Relaxed crystal structures

K2SnSi3O9 (R3), relaxed in r2SCAN:
{"group": "R3", "cell": {"a": 10.187, "c": 14.763}, "sites": [["K", "3a", 0, 0, 0], ["K", "9b", 0.006, 0.7776, 0.4996], ["Sn", "3a", 0, 0, 0.2722], ["Sn", "3a", 0, 0, 0.7532], ["Si", "9b", 0.0677, 0.3432, 0.3275], ["Si", "9b", 0.1243, 0.3488, 0.8266], ["O", "9b", 0.0265, 0.3464, 0.2203], ["O", "9b", 0.0382, 0.1774, 0.355], ["O", "9b", 0.0724, 0.8858, 0.8362], ["O", "9b", 0.0922, 0.3793, 0.7216], ["O", "9b", 0.1821, 0.1366, 0.1903], ["O", "9b", 0.1906, 0.0976, 0.6737]]}

K2TiSi3O9 (P63/m), relaxed in r2SCAN:
{"group": "P6_3/m", "cell": {"a": 6.77, "c": 9.961}, "sites": [["K", "4f", "1/3", "2/3", 0.0554], ["Ti", "2b", 0, 0, 0], ["Si", "6h", 0.3764, 0.2505, 0.25], ["O", "6h", 0.4855, 0.0813, 0.25], ["O", "12i", 0.2441, 0.2273, 0.1125]]}

K2LiTa3O9 (Cmmm), relaxed in r2SCAN:
{"group": "Cmmm", "cell": {"a": 5.6, "b": 16.916, "c": 7.939}, "sites": [["K", "2a", 0, 0, 0], ["K", "4i", 0, 0.3335, 0], ["K", "2d", 0, 0, 0.5], ["Li", "4j", 0, 0.2915, 0.5], ["Ta", "4l", 0, 0.5, 0.2524], ["Ta", "8n", 0, 0.1653, 0.2511], ["O", "2b", 0.5, 0, 0], ["O", "4i", 0, 0.1716, 0], ["O", "2c", 0.5, 0, 0.5], ["O", "4j", 0, 0.1681, 0.5], ["O", "16r", 0.2485, 0.0832, 0.2483], ["O", "8m", 0.25, 0.25, 0.2655]]}

K2LiSb3O9 (Pn-3), relaxed in r2SCAN:
{"group": "Pn-3", "origin": 2, "cell": {"a": 9.46}, "sites": [["K", "8e", 0.3973, 0.3973, 0.3973], ["Li", "4b", 0, 0, 0], ["Sb", "12g", 0.4104, 0.75, 0.25], ["O", "12f", 0.6112, 0.25, 0.25], ["O", "24h", 0.5857, 0.245, 0.5383]]}

K2LiSb3O9 (Pnn2), relaxed in r2SCAN:
{"group": "Pnn2", "cell": {"a": 9.491, "b": 9.472, "c": 9.513}, "sites": [["K", "4c", 0.1568, 0.1583, 0.3973], ["K", "4c", 0.3597, 0.3608, 0.6], ["Li", "4c", 0.7274, 0.7118, 0.0296], ["Sb", "4c", 0.1593, 0.5024, 0.2409], ["Sb", "4c", 0.0013, 0.1602, 0.7414], ["Sb", "2b", 0.5, 0, 0.3987], ["Sb", "2b", 0.5, 0, 0.0789], ["O", "4c", 0.3619, -0.0069, 0.2387], ["O", "4c", -0.0004, 0.3609, 0.2394], ["O", "2a", 0, 0, 0.6017], ["O", "2a", 0, 0, 0.8785], ["O", "4c", 0.7114, 0.6598, 0.2314], ["O", "4c", 0.6624, 1.0063, 0.9502], ["O", "4c", 1.009, 0.7108, 0.9021], ["O", "4c", 0.789, 0.8352, 0.7368], ["O", "4c", 0.8375, 0.5125, 0.0285], ["O", "4c", 0.516, 0.7876, 0.077]]}

K2LiSb3O9 (Pnn2), relaxed in HSE06:
{"group": "Pnn2", "cell": {"a": 9.478, "b": 9.456, "c": 9.508}, "sites": [["K", "4c", 0.156, 0.158, 0.3973], ["K", "4c", 0.3597, 0.3609, 0.6008], ["Li", "4c", 0.7239, 0.705, 0.0345], ["Sb", "4c", 0.1588, 0.5027, 0.2424], ["Sb", "4c", 0.0019, 0.1598, 0.7429], ["Sb", "2b", 0.5, 0, 0.3995], ["Sb", "2b", 0.5, 0, 0.0806], ["O", "4c", 0.363, -0.0077, 0.2398], ["O", "4c", -0.0004, 0.3618, 0.2402], ["O", "2a", 0, 0, 0.604], ["O", "2a", 0, 0, 0.8787], ["O", "4c", 0.7108, 0.6575, 0.2329], ["O", "4c", 0.6602, 0.0073, 0.9508], ["O", "4c", 0.01, 0.7102, 0.9012], ["O", "4c", 0.7893, 0.8368, 0.7376], ["O", "4c", 0.839, 0.5129, 0.0301], ["O", "4c", 0.5169, 0.7877, 0.0799]]}

K2LiAs3O9 (Pn-3), relaxed in r2SCAN:
{"group": "Pn-3", "origin": 2, "cell": {"a": 8.873}, "sites": [["K", "8e", 0.3925, 0.3925, 0.3925], ["Li", "4b", 0, 0, 0], ["As", "12g", 0.4067, 0.75, 0.25], ["O", "12f", 0.6132, 0.25, 0.25], ["O", "24h", 0.5928, 0.2448, 0.5364]]}

K2LiSb3O9 (C2/c), relaxed in r2SCAN:
{"group": "C2/c", "cell": {"a": 10.394, "b": 10.471, "c": 16.548, "beta": 109.41}, "sites": [["K", "4a", 0, 0, 0], ["K", "4c", 0.25, 0.25, 0], ["K", "8f", 0.3494, 0.9876, 0.1734], ["Li", "8f", 0.0711, 0.1873, 0.1837], ["Sb", "4b", 0, 0.5, 0], ["Sb", "4d", 0.75, 0.25, 0], ["Sb", "8f", 0.8314, -0.0007, 0.1659], ["Sb", "8f", 0.5874, 0.251, 0.169], ["O", "8f", 0.4771, 0.1231, 0.0865], ["O", "8f", 0.8724, 0.1313, 0.0893], ["O", "8f", 0.1677, 0.4292, 0.082], ["O", "8f", 0.1681, 0.8194, 0.084], ["O", "8f", 0.2551, 0.1312, 0.2794], ["O", "8f", 0.0611, 0.1217, 0.8781], ["O", "4e", 0.5, 0.1824, 0.25], ["O", "4e", 0.5, 0.5759, 0.25], ["O", "8f", 0.8003, 0.8763, 0.2479], ["O", "8f", 0.3974, 0.8762, 0.0458]]}

K2LiTa3O9 (Pbam), relaxed in r2SCAN:
{"group": "Pbam", "cell": {"a": 5.633, "b": 16.837, "c": 7.968}, "sites": [["K", "2a", 0, 0, 0], ["K", "4g", 0.0004, 0.334, 0], ["K", "2b", 0, 0, 0.5], ["Li", "4h", 0.1694, 0.277, 0.5], ["Ta", "4f", 0, 0.5, 0.2534], ["Ta", "8i", 0.0022, 0.1654, 0.2485], ["O", "2c", 0, 0.5, 0], ["O", "4g", 0.9975, 0.1699, 0], ["O", "2d", 0, 0.5, 0.5], ["O", "4h", 0.9875, 0.1729, 0.5], ["O", "8i", 0.2484, 0.0842, 0.2494], ["O", "8i", 0.754, 0.0819, 0.2489], ["O", "8i", 0.2354, 0.253, 0.2569]]}

K2GeSi3O9 (P63/m), relaxed in r2SCAN:
{"group": "P6_3/m", "cell": {"a": 6.704, "c": 9.735}, "sites": [["K", "4f", "1/3", "2/3", 0.0566], ["Ge", "2b", 0, 0, 0], ["Si", "6h", 0.3712, 0.2421, 0.25], ["O", "6h", 0.4885, 0.0775, 0.25], ["O", "12i", 0.2403, 0.2226, 0.1088]]}

K2LiSb3O9 (P-3), relaxed in r2SCAN:
{"group": "P-3", "cell": {"a": 5.325, "c": 17.722}, "sites": [["Li", "2d", "1/3", "2/3", 0.0421], ["K", "2c", 0, 0, 0.3373], ["K", "2d", "2/3", "1/3", 0.3157], ["Sb", "2c", 0, 0, 0.1366], ["Sb", "2d", "2/3", "1/3", 0.1389], ["Sb", "2d", "2/3", "1/3", 0.5035], ["O", "6g", 0.3381, 0.3039, 0.0765], ["O", "6g", 0.3301, 0.0581, 0.2029], ["O", "6g", -0.0051, 0.6104, 0.436]]}

K2LiSb3O9 (P-3), relaxed in r2SCAN:
{"group": "P-3", "cell": {"a": 5.34, "c": 17.082}, "sites": [["Li", "2d", "1/3", "2/3", 0.0367], ["K", "2c", 0, 0, 0.3459], ["K", "2d", "1/3", "2/3", 0.2946], ["Sb", "2c", 0, 0, 0.1369], ["Sb", "2d", "2/3", "1/3", 0.1456], ["Sb", "2d", "2/3", "1/3", 0.4972], ["O", "6g", 0.3425, 0.3061, 0.0776], ["O", "6g", 0.3261, 0.0584, 0.2078], ["O", "6g", 0.0049, 0.6084, 0.4331]]}
